Relaxed surfaces of Cd3CaBa4Sr4Mo4O24 (P-1)

Miller indices refer to the conventional cell with roughly a = 10.2 Å, b = 5.9 Å, c = 10.0 Å, alpha = 90.0°, beta = 70.1°, gamma = 90.0°. A slab's termination, or an adsorbate's site, needn't be the most stable one. Unless it was free, the lattice is the bulk crystal's, which may come from another functional.

A (001) slab (8 Ba, 2 Ca, 6 Cd, 8 Mo, 48 O and 8 Sr atoms), relaxed in r2SCAN with the first 42 atoms held:
80
Lattice="5.8834 0 0 0.0006 10.1867 0 0 0 34.6487" pbc="T T F"
Cd 5.882 3.395 12.612
Ca 2.941 8.489 12.612
O 0.407 1.514 13.807
Sr 2.939 1.725 13.781
O 4.072 3.994 13.818
O 1.443 4.676 13.795
O 3.349 6.613 13.823
Sr 0.003 6.764 13.758
O 1.094 9.07 13.81
O 4.358 9.794 13.819
Mo 2.945 5.096 14.905
Mo 5.878 10.183 14.907
O 1.477 0.547 16.012
O 4.674 1.005 16.028
O 2.679 3.536 16.01
O 4.407 5.639 16.035
O 1.719 6.09 16.007
O 5.614 8.638 16.024
Ba 0.001 3.389 16.153
Ba 2.937 8.494 16.175
Cd 2.939 1.697 17.324
Cd 5.881 6.791 17.324
Ba 5.878 0.005 18.495
Ba 2.942 5.088 18.473
O 1.205 2.39 18.62
O 4.402 2.847 18.636
O 0.265 4.943 18.625
O 4.16 7.491 18.642
O 1.472 7.943 18.614
O 3.2 10.045 18.639
Mo 0.001 3.398 19.742
Mo 2.934 8.485 19.743
O 5.472 1.881 20.842
O 1.521 3.787 20.829
O 4.786 4.511 20.838
O 2.53 6.969 20.826
O 1.807 9.587 20.831
Sr 2.939 1.67 20.868
Sr 5.876 6.817 20.89
O 4.436 8.905 20.854
Cd 5.88 -0.001 22.037
Ca 2.938 5.093 22.037
Cd 5.7 0.129 8.437
O 3.727 0.619 8.813
O 0.272 8.397 9.143
O 1.22 1.422 9.222
Ba 5.801 3.638 9.15
Ba 2.869 8.322 9.239
O 3.205 3.315 9.309
O 1.253 5.862 9.319
O 4.406 6.225 9.262
Mo 2.911 1.764 10.212
Mo 5.839 6.775 10.25
O 4.553 1.97 11.16
O 2.545 0.131 11.264
Sr 2.883 5.127 11.341
O 5.477 5.239 11.406
O 4.736 7.927 11.374
O 1.892 2.755 11.498
O 1.454 7.282 11.463
Sr 0.083 10.12 11.639
Sr 2.839 8.651 23.014
O 1.514 1.169 23.127
O 0.978 5.693 23.135
O 4.139 0.622 23.258
Sr 0.036 3.282 23.27
O 3.321 3.255 23.327
O 0.377 8.31 23.38
O 4.193 6.538 23.515
Mo 2.96 1.684 24.409
Mo 5.853 6.662 24.428
O 1.613 2.54 25.319
O 5.532 5.089 25.285
Ba 0.033 0.08 25.373
O 2.629 10.141 25.36
O 4.311 2.159 25.517
O 1.627 6.959 25.481
Ba 2.958 4.776 25.576
O 5.062 7.816 25.86
Cd 3.073 8.252 26.178

A (10-1) slab (8 Ba, 2 Ca, 6 Cd, 8 Mo, 48 O and 8 Sr atoms), relaxed in r2SCAN with the first 32 atoms held:
80
Lattice="5.8834 0 0 0.0032 16.5322 0 0 0 27.6699" pbc="T T F"
Ba 2.945 6.315 12.348
Mo 5.881 12.535 12.323
O 0.41 14.408 12.284
Cd 5.882 0.103 12.375
Sr 2.942 2.142 12.367
Mo 0.004 4.204 12.427
O 0.268 6.11 12.39
Cd 5.884 8.369 12.375
Ba 2.94 10.424 12.402
O 5.617 10.628 12.36
Sr 2.943 14.597 12.383
O 5.474 2.33 12.466
O 1.524 3.904 13.543
O 1.48 12.357 13.545
O 4.076 16.44 13.707
O 4.677 12.724 13.819
O 4.163 8.194 13.856
O 4.788 4.494 13.963
O 1.443 0.482 14.076
O 1.475 8.581 14.091
Mo 2.945 0.194 15.229
O 3.349 2.056 15.204
Sr 0.003 2.218 15.237
O 2.683 14.814 15.247
Ca 2.941 4.288 15.278
Sr 5.879 6.359 15.32
Mo 2.937 8.383 15.328
O 3.203 10.294 15.31
Ba 5.881 10.497 15.276
Cd 2.943 12.554 15.278
Ba 0.004 14.612 15.281
O 2.533 6.52 15.353
O 4.318 8.154 8.147
O 4.3 16.315 8.238
O 1.455 0.169 8.345
O 1.488 8.572 8.314
Mo 2.941 0.062 9.345
Mo 2.983 8.391 9.276
O 3.191 2.062 9.453
O 2.73 6.361 9.492
O 3.303 10.298 9.49
Ba 5.866 1.957 9.589
Cd 2.928 4.206 9.571
Ba 0.042 6.451 9.567
Ca 2.886 12.512 9.559
Sr 5.859 10.014 9.725
O 2.582 14.698 9.668
Sr 0.089 14.946 9.728
O 0.997 12.254 10.661
O 4.378 8.194 10.779
O 4.329 16.438 10.827
O 1.159 4.01 10.86
O 1.665 8.516 10.915
O 1.658 0.376 10.98
O 4.43 4.389 11.166
O 4.333 12.814 11.185
O 4.472 8.094 16.461
O 4.391 16.515 16.51
O 1.188 4.038 16.647
O 1.293 12.419 16.748
O 1.766 0.393 16.776
O 4.419 4.491 16.908
O 4.476 12.69 16.864
O 1.962 8.671 16.981
Sr 2.987 10.828 17.944
Sr 2.888 6.122 18.002
O 0.381 6.307 17.953
Cd 0.017 0.191 18.08
Ba 2.961 2.476 18.106
Cd 0.051 8.426 18.081
O 5.533 10.551 18.135
Ba 2.913 14.428 18.085
O 0.214 14.537 18.193
O 5.641 2.35 18.297
Mo 0.011 4.335 18.307
Mo 5.86 12.529 18.365
O 1.537 4.297 19.264
O 1.447 12.295 19.339
O 4.597 4.696 19.451
O 4.508 12.714 19.484

A (100) slab (8 Ba, 2 Ca, 6 Cd, 8 Mo, 48 O and 8 Sr atoms), relaxed in r2SCAN with the first 42 atoms held:
80
Lattice="5.8834 0 0 -0.0026 10.0176 0 0 0 34.9669" pbc="T T F"
Cd -0.001 3.453 12.692
Ca 2.94 8.462 12.692
O 4.787 7.532 13.645
O 1.721 2.452 13.797
Sr 0.004 0.108 13.926
Ba 2.943 5.112 13.904
O 3.351 0.22 14.046
O 0.267 5.303 13.989
O 4.408 2.631 14.213
O 1.523 7.769 14.329
Mo 2.947 1.752 15.106
Mo 0.002 6.878 15.064
O 1.444 0.85 15.878
O 4.403 6.025 15.957
O 5.473 8.427 16.118
O 2.681 3.32 16.199
Ba 0.002 3.505 16.289
Sr 2.941 8.523 16.308
O 1.206 6.165 16.393
O 4.074 1.103 16.511
Cd 0 0.171 17.483
Cd 2.941 5.18 17.483
O 1.808 9.258 18.456
O 4.675 4.196 18.574
Sr 2.941 1.837 18.659
Ba 5.879 6.855 18.678
O 0.409 1.933 18.849
O 3.201 7.04 18.768
O 1.478 4.336 19.01
O 4.437 9.511 19.089
Mo 5.879 3.483 19.903
Mo 2.935 8.608 19.861
O 4.359 2.591 20.638
O 1.473 7.73 20.754
O 2.533 0.123 20.921
Sr 5.88 0.235 21.041
O 5.615 5.057 20.978
Ba 2.938 5.249 21.063
O 4.161 7.909 21.17
O 1.095 2.828 21.322
Ca 2.942 1.898 22.275
Cd -0.001 6.907 22.275
Cd 3.115 1.578 8.34
O 4.562 0.176 8.715
O 1.789 5.678 8.961
O 1.24 1.136 9.207
O 3.317 3.477 9.223
Ba 0.057 3.604 9.234
Sr 3.127 8.172 9.187
O 4.415 6.078 9.492
O 0.719 8.503 9.511
Mo 2.961 5.175 10.228
Mo 0.035 10.006 10.244
O 4.459 9.123 11.09
O 5.49 1.667 11.166
O 1.561 4.235 11.251
O 2.57 6.696 11.341
Sr 0.011 6.726 11.424
Ba 2.918 1.848 11.581
O 4.264 4.481 11.575
O 1.203 9.687 11.738
O 4.675 0.877 23.249
Sr 5.84 3.448 23.4
Ba 2.965 8.616 23.531
O 0.302 8.677 23.623
O 1.414 1.23 23.74
O 3.382 3.633 23.711
O 1.445 5.516 23.664
O 4.171 6.191 23.659
Mo 0.024 0.273 24.709
Mo 2.986 5.233 24.788
O 4.459 9.488 25.55
Sr 3.016 1.695 25.561
O 5.452 1.957 25.605
O 2.526 6.725 25.713
Ba 5.837 7.184 25.833
O 1.287 9.777 25.897
O 2.123 3.951 26.045
O 4.579 4.97 25.962
Cd 0.163 3.7 26.63

A (101) slab (8 Ba, 2 Ca, 6 Cd, 8 Mo, 48 O and 8 Sr atoms), relaxed in r2SCAN with the first 35 atoms held:
80
Lattice="5.8834 0 0 -0.002 11.616 0 0 0 30.8095" pbc="T T F"
O 1.471 1.426 12.205
Mo 2.942 8.369 12.346
Mo 2.933 2.659 12.425
Cd 5.879 5.514 12.386
Cd 5.878 11.322 12.386
O 4.159 1.184 12.588
O 4.069 6.842 12.605
O 4.404 9.602 12.566
O 4.435 3.806 12.734
O 2.529 2.651 14.288
O 2.676 8.353 14.258
Sr 5.875 2.615 14.449
Sr 2.936 5.485 14.424
Ba 2.939 11.258 14.439
Ba 5.881 8.383 14.461
O 0.404 5.383 14.611
O 0.262 11.297 14.645
O 4.354 4.279 16.165
O 4.784 1.225 16.289
O 4.671 6.888 16.322
O 4.399 10.081 16.352
Ca 2.937 2.536 16.518
Mo 5.875 5.389 16.485
Cd 2.936 8.344 16.518
Mo -0.002 11.3 16.551
O 1.09 3.848 16.747
O 1.474 6.608 16.684
O 1.202 9.8 16.714
O 1.52 0.794 16.872
O 5.61 5.392 18.392
O 5.468 11.306 18.425
Sr -0.001 2.458 18.588
Ba 2.933 5.43 18.597
Ba 5.875 8.305 18.575
Sr 2.936 11.203 18.612
O 4.782 6.839 7.644
O 4.679 10.081 7.784
Ca 2.993 8.416 8.078
Cd 2.907 2.674 8.2
O 1.32 1.027 8.348
O 4.574 1.068 8.295
O 4.516 4.266 8.322
Mo 5.837 11.304 8.432
O 1.277 4.3 8.509
Mo 5.783 5.631 8.506
O 1.36 10.012 8.495
O 1.359 6.882 8.685
Ba 5.857 2.642 10.217
O 5.579 11.143 10.224
Sr 2.834 5.553 10.294
O 5.338 5.862 10.252
Sr 0.099 8.486 10.322
Ba 2.894 11.409 10.27
O 3.348 8.373 10.433
O 3.154 2.659 10.51
O 1.444 7.216 12.034
O 1.795 4.192 12.164
O 1.705 9.833 12.167
O 3.284 2.449 18.765
O 3.174 8.319 18.784
O 1.357 1.387 20.398
O 1.845 9.871 20.439
O 1.426 7.138 20.514
O 1.862 3.991 20.553
Mo 2.965 2.406 20.657
Cd 5.867 5.291 20.747
Mo 2.958 8.293 20.694
Cd 5.85 11.164 20.716
O 3.93 0.768 20.794
O 4.568 3.466 20.805
O 4.066 6.744 20.846
O 4.525 9.349 20.917
Sr 0.109 8.036 22.463
Sr 2.723 11.047 22.48
O 2.783 2.428 22.573
O 2.599 8.415 22.569
Ba 0.057 2.232 22.67
Ba 2.8 5.299 22.667
O 0.296 5.649 22.926
O 0.387 11.363 22.881

A (001) slab (8 Ba, 2 Ca, 6 Cd, 8 Mo, 48 O and 8 Sr atoms), relaxed in r2SCAN with the first 42 atoms held:
80
Lattice="5.8834 0 0 0.0006 10.1867 0 0 0 34.6487" pbc="T T F"
Cd 2.939 1.697 12.612
Cd 5.881 6.791 12.612
Ba 5.878 0.005 13.783
Ba 2.942 5.088 13.761
O 1.205 2.39 13.908
O 4.402 2.847 13.924
O 0.265 4.943 13.913
O 4.16 7.491 13.929
O 1.472 7.943 13.902
O 3.2 10.045 13.927
Mo 0.001 3.398 15.03
Mo 2.934 8.485 15.031
O 5.472 1.881 16.13
O 1.521 3.787 16.117
O 4.786 4.511 16.126
O 2.53 6.969 16.114
O 4.436 8.905 16.142
O 1.807 9.587 16.119
Sr 2.939 1.67 16.156
Sr 5.876 6.817 16.178
Cd 5.88 -0.001 17.324
Ca 2.938 5.093 17.324
O 4.07 0.598 18.53
O 1.44 1.28 18.507
O 3.347 3.216 18.535
Sr 0 3.368 18.47
O 1.091 5.674 18.522
O 4.355 6.398 18.531
O 0.405 8.304 18.519
Sr 2.937 8.515 18.493
Mo 2.943 1.7 19.618
Mo 5.876 6.787 19.619
O 2.677 0.14 20.722
O 4.404 2.242 20.747
O 1.717 2.694 20.719
O 5.612 5.242 20.736
O 1.475 7.338 20.725
O 4.672 7.795 20.741
Ba 2.935 5.097 20.887
Ba 5.882 10.18 20.866
Cd 5.879 3.394 22.037
Cd 2.937 8.488 22.037
Ca 2.873 8.508 8.033
O 0.966 8.887 8.922
O 0.528 1.37 8.997
O 4.205 9.837 9.037
O 1.469 4.703 9.091
O 3.367 6.713 9.071
O 4.144 4.022 9.208
Sr 2.949 1.811 9.427
Sr 5.855 6.661 9.505
Mo 5.87 0.007 10.039
Mo 2.94 5.071 10.066
O 1.493 0.484 11.206
O 4.685 1.029 11.192
O 5.622 8.622 11.223
O 2.654 3.519 11.286
O 4.385 5.701 11.33
O 1.703 6.093 11.299
Ba 5.879 3.442 11.386
Ba 2.946 8.432 11.51
Ba 5.866 6.876 23.102
Ba 2.941 1.625 23.269
O 4.449 9.563 23.308
O 0.281 1.576 23.354
O 4.123 4.051 23.435
O 1.427 4.64 23.44
O 3.211 6.65 23.427
O 1.249 9.186 23.352
Mo 5.879 0.028 24.568
Mo 2.952 5.058 24.582
Sr 2.975 8.634 25.21
Sr 5.873 3.249 25.277
O 4.652 1.059 25.415
O 1.459 0.421 25.539
O 2.404 3.689 25.6
O 4.629 5.355 25.608
O 5.447 8.582 25.573
O 2.069 6.393 25.754
Cd 0.109 6.716 26.403

A (101) slab (8 Ba, 2 Ca, 6 Cd, 8 Mo, 48 O and 8 Sr atoms), relaxed in r2SCAN with the first 35 atoms held:
80
Lattice="5.8834 0 0 -0.002 11.616 0 0 0 30.8054" pbc="T T F"
O 4.401 4.42 12.214
Mo 5.875 11.344 12.347
Cd 2.939 2.683 12.38
Mo 0 5.639 12.413
Ca 2.938 8.491 12.38
O 1.476 0.947 12.546
O 1.204 4.14 12.576
O 1.09 9.803 12.609
O 1.521 6.749 12.734
O 5.471 5.645 14.288
O 5.611 11.347 14.254
Ba 5.877 2.644 14.437
Sr 0 8.413 14.45
Sr 2.939 5.542 14.474
Ba 2.934 11.385 14.459
O 3.199 2.675 14.641
O 3.346 8.377 14.61
O 1.44 7.222 16.165
O 1.471 1.426 16.332
O 1.806 4.185 16.294
O 1.716 9.844 16.311
Cd 5.879 5.514 16.513
Mo 2.942 8.369 16.473
Cd 5.878 11.322 16.513
Mo 2.933 2.659 16.552
O 4.159 1.184 16.715
O 4.069 6.842 16.731
O 4.404 9.602 16.693
O 4.435 3.806 16.861
O 2.529 2.651 18.415
O 2.676 8.353 18.385
Sr 5.875 2.615 18.576
Sr 2.936 5.485 18.551
Ba 5.881 8.383 18.588
Ba 2.939 11.258 18.566
O 1.767 7.201 7.839
O 1.689 1.392 7.982
O 1.644 9.864 8.145
O 1.65 4.044 8.181
Cd 0.012 5.667 8.167
Cd 5.877 11.42 8.156
O 4.285 3.999 8.31
O 4.297 1.367 8.42
Mo 2.904 2.697 8.405
O 4.341 7.28 8.547
Mo 2.842 8.508 8.479
O 4.232 9.86 8.592
Sr 2.95 11.482 10.12
O 2.72 2.621 10.205
Ba 5.853 2.741 10.246
Ba 2.972 5.593 10.248
O 2.425 8.35 10.227
Sr 5.773 8.657 10.243
O 0.411 11.34 10.45
O 0.266 5.597 10.482
O 4.352 10.235 11.96
O 4.789 7.176 12.129
O 4.68 1.23 12.185
O 0.366 5.599 18.755
O 0.232 11.411 18.781
O 4.863 3.931 20.413
O 4.298 6.569 20.44
O 4.351 0.935 20.465
O 4.727 9.867 20.536
Ca 2.922 2.725 20.68
Mo 0.03 5.548 20.664
Mo 0.007 11.41 20.688
O 1.116 1.338 20.845
O 1.659 4.555 20.782
Cd 2.922 8.444 20.766
O 1.006 7.175 20.897
O 1.545 10.293 20.904
Sr 3.057 0.058 22.459
Sr 5.656 2.688 22.478
O 5.675 5.351 22.55
O 5.568 11.423 22.585
Ba 2.994 5.704 22.695
Ba 5.757 8.638 22.721
O 3.333 2.425 22.874
O 3.273 8.237 22.944

A (101) slab (12 Ba, 3 Ca, 9 Cd, 12 Mo, 72 O and 12 Sr atoms), relaxed in r2SCAN with the first 50 atoms held:
120
Lattice="5.8834 0 0 -0.002 11.616 0 0 0 39.0743" pbc="T T F"
Sr 5.875 2.615 14.449
Sr 2.936 5.485 14.424
Ba 2.939 11.258 14.439
Ba 5.881 8.383 14.461
O 0.404 5.383 14.611
O 0.262 11.297 14.645
O 4.354 4.279 16.165
O 4.784 1.225 16.289
O 4.671 6.888 16.322
O 4.399 10.081 16.352
Ca 2.937 2.536 16.518
Mo 5.875 5.389 16.485
Cd 2.936 8.344 16.518
Mo -0.002 11.3 16.551
O 1.09 3.848 16.747
O 1.474 6.608 16.684
O 1.202 9.8 16.714
O 1.52 0.794 16.872
O 5.61 5.392 18.392
O 5.468 11.306 18.425
Sr -0.001 2.458 18.588
Ba 2.933 5.43 18.597
Ba 5.875 8.305 18.575
Sr 2.936 11.203 18.612
O 3.346 2.422 18.748
O 3.196 8.336 18.778
O 1.439 1.267 20.303
O 1.716 3.889 20.449
O 1.803 9.846 20.432
O 1.469 7.087 20.47
Mo 2.941 2.414 20.611
Cd 5.878 5.367 20.651
Mo 2.93 8.32 20.69
Cd 5.877 11.175 20.651
O 4.403 3.647 20.831
O 4.069 0.887 20.869
O 4.156 6.845 20.853
O 4.432 9.467 20.998
O 2.675 2.398 22.523
O 2.526 8.312 22.553
Ba 5.88 2.428 22.726
Ba 2.938 5.303 22.704
Sr 5.873 8.276 22.713
Sr 2.934 11.146 22.689
O 0.261 5.342 22.91
O 0.401 11.044 22.876
O 4.352 9.94 24.43
O 4.67 0.933 24.587
O 4.398 4.126 24.617
O 4.782 6.885 24.554
O 4.853 6.627 7.565
O 4.688 9.865 7.914
Ca 3.025 8.216 8.094
O 4.597 0.876 8.239
Cd 2.923 2.48 8.18
O 1.352 0.845 8.337
O 4.498 4.102 8.398
O 1.26 4.111 8.51
Mo 5.793 5.462 8.527
O 1.381 9.825 8.504
Mo 5.864 11.131 8.461
O 1.395 6.687 8.735
Ba 5.861 2.434 10.215
Sr 2.836 5.238 10.303
O 5.309 5.773 10.257
Sr 0.166 8.297 10.335
O 5.643 11.068 10.258
Ba 2.919 11.189 10.258
O 3.422 8.315 10.43
O 3.151 2.526 10.496
O 1.724 6.869 12.005
O 1.459 3.792 12.09
O 1.536 9.529 12.107
O 1.698 1.06 12.195
Mo 2.998 8.275 12.308
Mo 2.902 2.54 12.398
Cd 5.878 5.424 12.422
Cd 0.008 11.234 12.469
O 4.386 1.353 12.648
O 4.209 9.744 12.579
O 4.108 4.006 12.66
O 4.356 7.024 12.702
O 2.638 8.264 14.234
O 2.489 2.534 14.275
Cd 2.939 2.385 24.765
Mo 0.008 5.348 24.813
Ca 2.929 8.201 24.78
Mo 5.876 11.045 24.754
O 1.473 0.65 24.937
O 1.204 3.841 24.958
O 1.077 9.499 24.991
O 1.531 6.447 25.1
O 5.513 5.36 26.693
O 5.64 11.04 26.67
Ba 0.001 2.351 26.792
Sr 2.966 5.25 26.822
Sr 5.832 8.129 26.837
Ba 2.94 11.079 26.829
O 3.182 2.36 27.017
O 3.272 8.123 27.012
O 1.872 3.934 28.667
O 1.345 7.085 28.656
O 1.425 1.204 28.752
O 1.893 9.682 28.821
Mo 2.966 2.343 28.925
Mo 2.96 8.076 28.915
Cd 5.864 5.211 28.963
O 3.93 6.435 29.025
O 4.583 9.122 29.05
Cd 5.874 10.957 29.01
O 4.066 0.789 29.083
O 4.539 3.394 29.145
Sr 0.119 2.104 30.703
Sr 2.74 5.09 30.714
O 2.612 2.471 30.804
O 2.795 8.082 30.826
Ba 0.055 7.889 30.922
Ba 2.81 10.985 30.922
O 0.397 5.4 31.123
O 0.303 11.333 31.18

A (10-1) slab (12 Ba, 3 Ca, 9 Cd, 12 Mo, 72 O and 12 Sr atoms), relaxed in r2SCAN with the first 48 atoms held:
120
Lattice="5.8834 0 0 0.0032 16.5322 0 0 0 33.477" pbc="T T F"
O 1.524 3.904 13.543
O 1.48 12.357 13.545
O 4.076 16.44 13.707
O 4.677 12.724 13.819
O 4.163 8.194 13.856
O 4.788 4.494 13.963
O 1.443 0.482 14.076
O 1.475 8.581 14.091
Mo 2.945 0.194 15.229
O 3.349 2.056 15.204
Sr 0.003 2.218 15.237
O 2.683 14.814 15.247
Ca 2.941 4.288 15.278
Sr 5.879 6.359 15.32
Mo 2.937 8.383 15.328
O 3.203 10.294 15.31
Ba 5.881 10.497 15.276
Cd 2.943 12.554 15.278
Ba 0.004 14.612 15.281
O 2.533 6.52 15.353
O 4.439 8.095 16.481
O 4.41 16.528 16.466
O 1.094 4.082 16.594
O 1.719 0.382 16.701
O 1.208 12.384 16.738
O 1.81 8.668 16.85
O 4.358 4.672 17.014
O 4.405 12.751 17.012
Mo 5.878 4.372 18.13
O 0.408 6.246 18.091
Cd 5.881 0.207 18.182
Ba 2.937 2.261 18.209
O 5.614 2.466 18.167
Sr 2.94 6.434 18.19
Cd 5.883 8.473 18.182
Sr 2.943 10.511 18.174
Mo 0.004 12.574 18.234
O 0.268 14.48 18.197
Ba 2.945 14.685 18.155
O 5.475 10.7 18.273
O 1.525 12.273 19.35
O 1.477 4.194 19.352
O 4.073 8.278 19.514
O 4.675 4.561 19.626
O 4.16 0.031 19.663
O 4.789 12.863 19.77
O 1.472 0.418 19.898
O 1.444 8.851 19.883
O 4.361 8.199 8.17
O 4.364 16.367 8.218
O 1.51 0.224 8.295
O 1.519 8.595 8.287
Mo 2.981 0.065 9.29
Mo 2.991 8.388 9.264
O 3.195 2.056 9.51
O 2.76 6.379 9.458
O 3.279 10.294 9.536
Ba 0.007 1.976 9.597
Cd 2.956 4.216 9.604
Ba 0.055 6.463 9.59
Ca 2.87 12.504 9.589
O 2.644 14.72 9.606
Sr 5.865 10.022 9.747
Sr 0.127 14.952 9.776
O 0.927 12.331 10.595
O 4.38 8.208 10.816
O 4.297 16.483 10.848
O 1.583 0.295 10.95
O 1.219 3.978 10.896
O 1.638 8.462 10.899
O 4.525 4.473 11.104
O 4.278 12.814 11.24
Sr 2.92 1.99 12.254
Ba 2.969 6.379 12.294
O 5.691 10.647 12.32
Mo 5.858 12.544 12.339
O 0.395 14.403 12.281
Sr 2.936 14.745 12.276
Cd 5.864 0.152 12.447
O 0.306 6.1 12.442
Cd 0.015 8.331 12.449
Ba 2.943 10.318 12.356
O 5.428 2.378 12.477
Mo 0.023 4.214 12.457
Cd 2.929 4.414 21.017
O 2.648 6.667 21.03
Mo 2.93 8.561 21.009
O 3.374 10.402 21.013
Ca 2.956 12.644 21.03
Mo 2.958 0.218 21.123
O 3.145 2.12 21.126
Ba 5.881 2.427 21.119
Ba 5.865 6.383 21.137
Sr 0.015 10.761 21.157
Sr 0.005 14.588 21.213
O 2.537 14.891 21.171
O 4.525 16.458 22.216
O 4.326 8.291 22.348
O 1.278 12.495 22.496
O 1.318 4.296 22.572
O 4.475 4.521 22.644
O 1.738 8.792 22.564
O 4.477 12.85 22.659
O 2.034 0.449 22.851
Sr 2.977 2.675 23.744
Cd 0.067 0.284 23.844
Cd 5.88 8.56 23.846
Sr 2.846 14.467 23.76
O 0.324 14.661 23.845
O 5.537 2.401 23.909
Ba 2.899 6.269 23.862
Ba 2.943 10.838 23.9
O 0.185 6.364 24.025
O 5.637 10.733 24.003
Mo 5.845 4.379 24.185
Mo 5.864 12.724 24.153
O 1.474 12.613 25.132
O 1.411 4.116 25.171
O 4.465 4.526 25.275
O 4.511 12.994 25.251

A (001) slab (12 Ba, 3 Ca, 9 Cd, 12 Mo, 72 O and 12 Sr atoms), relaxed in r2SCAN with the first 42 atoms held:
120
Lattice="5.8834 0 0 0.0006 10.1867 0 0 0 44.0731" pbc="T T F"
Cd 5.88 -0.001 17.324
Ca 2.938 5.093 17.324
O 4.07 0.598 18.53
O 1.44 1.28 18.507
O 3.347 3.216 18.535
Sr 0 3.368 18.47
O 1.091 5.674 18.522
O 4.355 6.398 18.531
O 0.405 8.304 18.519
Sr 2.937 8.515 18.493
Mo 2.943 1.7 19.618
Mo 5.876 6.787 19.619
O 2.677 0.14 20.722
O 4.404 2.242 20.747
O 1.717 2.694 20.719
O 5.612 5.242 20.736
O 1.475 7.338 20.725
O 4.672 7.795 20.741
Ba 2.935 5.097 20.887
Ba 5.882 10.18 20.866
Cd 5.879 3.394 22.037
Cd 2.937 8.488 22.037
Ba 2.939 1.691 23.186
Ba 5.876 6.796 23.208
O 0.263 1.547 23.337
O 1.47 4.546 23.326
O 1.203 9.18 23.332
O 4.4 9.638 23.348
O 4.157 4.095 23.354
O 3.197 6.649 23.351
Mo 5.882 0.002 24.454
Mo 2.931 5.089 24.455
O 1.519 0.391 25.542
O 2.527 3.572 25.538
O 1.804 6.191 25.543
O 4.783 1.115 25.551
Sr 5.874 3.421 25.603
O 4.434 5.509 25.566
Sr 2.937 8.46 25.58
O 5.47 8.671 25.554
Ca 2.936 1.696 26.749
Cd 5.878 6.79 26.749
Ca 2.876 8.495 8.043
O 0.967 8.872 8.926
O 0.537 1.357 8.991
O 4.212 9.825 9.036
O 1.471 4.702 9.113
O 3.37 6.709 9.099
O 4.15 4.022 9.223
Sr 2.955 1.801 9.442
Sr 5.86 6.662 9.552
Mo 5.877 10.185 10.034
Mo 2.946 5.068 10.079
O 1.501 0.48 11.2
O 4.693 1.018 11.181
O 5.633 8.618 11.24
O 2.663 3.51 11.299
O 1.705 6.082 11.332
Ba 0.001 3.433 11.389
O 4.392 5.697 11.359
Ba 2.953 8.428 11.537
Cd 2.944 1.67 12.64
Cd 0.004 6.799 12.688
Ba 0.004 0.014 13.723
Ba 2.954 5.058 13.679
O 1.251 2.369 13.938
O 4.457 2.813 13.865
O 0.282 4.929 13.933
O 1.454 7.956 13.95
O 3.219 10.024 13.898
O 4.149 7.477 13.965
Mo 0.009 3.384 15.028
Mo 2.934 8.487 15.064
O 5.46 1.869 16.12
O 1.496 3.78 16.149
O 4.755 4.481 16.102
O 1.829 9.624 16.121
Sr 2.94 1.69 16.167
Sr 5.868 6.799 16.184
O 2.519 6.996 16.156
O 4.441 8.906 16.154
O 1.063 2.239 27.943
O 4.349 3.013 27.936
O 0.422 4.882 27.905
Sr 2.947 5.156 27.923
O 1.485 8.071 27.886
Sr 5.883 10.124 27.885
O 4.127 7.429 28.003
O 3.357 10.023 27.983
Mo 5.872 3.39 29.001
Mo 2.934 8.505 29.058
O 1.481 3.925 30.115
O 4.673 4.415 30.121
O 2.651 6.935 30.12
O 1.651 9.498 30.11
O 5.585 1.867 30.185
O 4.332 9.071 30.249
Ba 2.919 1.683 30.371
Ba 5.862 6.826 30.372
Cd 2.926 5.077 31.404
Cd 5.871 0.031 31.453
Ba 5.853 3.486 32.487
O 4.434 6.17 32.709
Ba 2.93 8.424 32.709
O 1.242 5.802 32.75
O 0.267 8.374 32.774
O 4.113 0.666 32.882
O 1.413 1.254 32.88
O 3.198 3.259 32.855
Mo 2.942 1.669 34.027
Mo 5.871 6.814 33.985
Sr 2.967 5.235 34.6
Sr 5.857 10.039 34.7
O 4.64 7.839 34.832
O 2.386 0.291 35.029
O 5.444 5.18 34.969
O 1.45 7.209 34.953
O 4.611 1.954 35.061
O 2.075 3.006 35.2
Cd 0.105 3.316 35.81
